Relaxed structures: Fm-3m Rh(110) on P-4m2 Ga2AsP(100) [zincblende (110)]

2 cells of Rh(110) on 1 of Ga2AsP(100), with [001] along [010]; the film is strained by +3.6% and +3.1% in the plane and −1.5% along its normal. The learned potential PET-MAD placed the film on the substrate, for up to three pairs of terminations. DFT then relaxed up to 6 Å on each side of the interface, with the rest of the substrate held and the rest of the film rigid, and the same atoms of each slab alone.

The interface (As6Ga12P6Rh18), relaxed in r2SCAN+rVV10:
42
Lattice="3.9122 0 0 0 5.5611 0 0 0 48" pbc="T T F"
As 0 0.17 7.307
Ga 1.956 4.547 8.042
Ga 0.007 1.435 9.429
P 1.962 2.784 9.576
As 0.004 0.038 11.468
Ga 1.96 4.15 11.526
Ga 0 1.439 13.454
P 1.956 2.781 13.454
As 0 0 15.41
Ga 1.956 4.122 15.41
Ga 0 1.439 17.366
P 1.956 2.781 17.366
As 0 0 19.322
Ga 1.956 4.122 19.322
Ga 0 1.439 21.278
P 1.956 2.781 21.278
As 0 0 23.234
Ga 1.956 4.122 23.234
Ga 3.906 1.44 25.187
P 1.945 2.757 25.176
As 0.026 0.012 27.146
Ga 2.027 4.103 27.11
Ga 2.815 0.833 29.213
P 2.557 3.394 29.38
Rh 0.709 2.294 30.196
Rh 0.942 5.029 30.158
Rh 2.757 0.847 31.681
Rh 2.781 3.654 31.667
Rh 0.785 2.246 32.936
Rh 0.808 5.026 32.925
Rh 2.758 0.864 34.287
Rh 2.763 3.637 34.296
Rh 0.806 2.249 35.589
Rh 0.806 5.029 35.589
Rh 2.761 0.858 36.868
Rh 2.761 3.639 36.868
Rh 0.814 2.252 38.217
Rh 0.814 5.032 38.217
Rh 2.766 0.855 39.568
Rh 2.766 3.635 39.568
Rh 0.811 2.243 40.716
Rh 0.811 5.024 40.716

The strained slab of Fm-3m Rh(110) alone (Rh18), relaxed in r2SCAN+rVV10:
18
Lattice="3.9122 0 0 0 5.5611 0 0 0 24" pbc="T T F"
Rh 0.815 2.225 6.871
Rh 0.815 5.006 6.871
Rh 2.771 0.835 8.029
Rh 2.771 3.616 8.029
Rh 0.815 2.227 9.374
Rh 0.815 5.007 9.374
Rh 2.772 0.836 10.701
Rh 2.772 3.617 10.701
Rh 0.814 2.226 12.009
Rh 0.814 5.006 12.009
Rh 2.769 0.835 13.288
Rh 2.769 3.615 13.288
Rh 0.822 2.229 14.637
Rh 0.822 5.009 14.637
Rh 2.774 0.832 15.988
Rh 2.774 3.612 15.988
Rh 0.819 2.22 17.136
Rh 0.819 5.001 17.136

The interface (As6Ga12P6Rh18), relaxed in r2SCAN+rVV10:
42
Lattice="3.9122 0 0 0 5.5611 0 0 0 48" pbc="T T F"
P 1.956 2.947 7.09
Ga 3.911 1.808 7.631
Ga 1.962 4.116 9.158
As 0.005 5.553 9.201
Ga 0.002 1.444 11.172
P 1.958 2.796 11.159
As 0 0 13.119
Ga 1.956 4.122 13.119
Ga 0 1.439 15.076
P 1.956 2.781 15.076
As 0 0 17.032
Ga 1.956 4.122 17.032
Ga 0 1.439 18.988
P 1.956 2.781 18.988
As 0 0 20.944
Ga 1.956 4.122 20.944
Ga 0 1.439 22.9
P 1.956 2.781 22.9
As 3.91 5.528 24.814
Ga 1.954 4.109 24.89
Ga 3.909 1.498 26.652
P 1.953 2.803 26.889
As 3.906 0.271 28.766
Ga 1.949 3.147 29.347
Rh 3.905 1.707 30.541
Rh 3.905 4.388 30.521
Rh 1.949 0.263 31.869
Rh 1.949 3.026 31.885
Rh 3.905 4.446 33.147
Rh 3.905 1.634 33.166
Rh 1.949 0.259 34.493
Rh 1.949 3.044 34.502
Rh 3.904 1.647 35.814
Rh 3.904 4.427 35.814
Rh 1.947 0.256 37.094
Rh 1.947 3.037 37.094
Rh 0 1.65 38.443
Rh 0 4.431 38.443
Rh 1.952 0.253 39.793
Rh 1.952 3.034 39.793
Rh 3.909 1.641 40.942
Rh 3.909 4.422 40.942
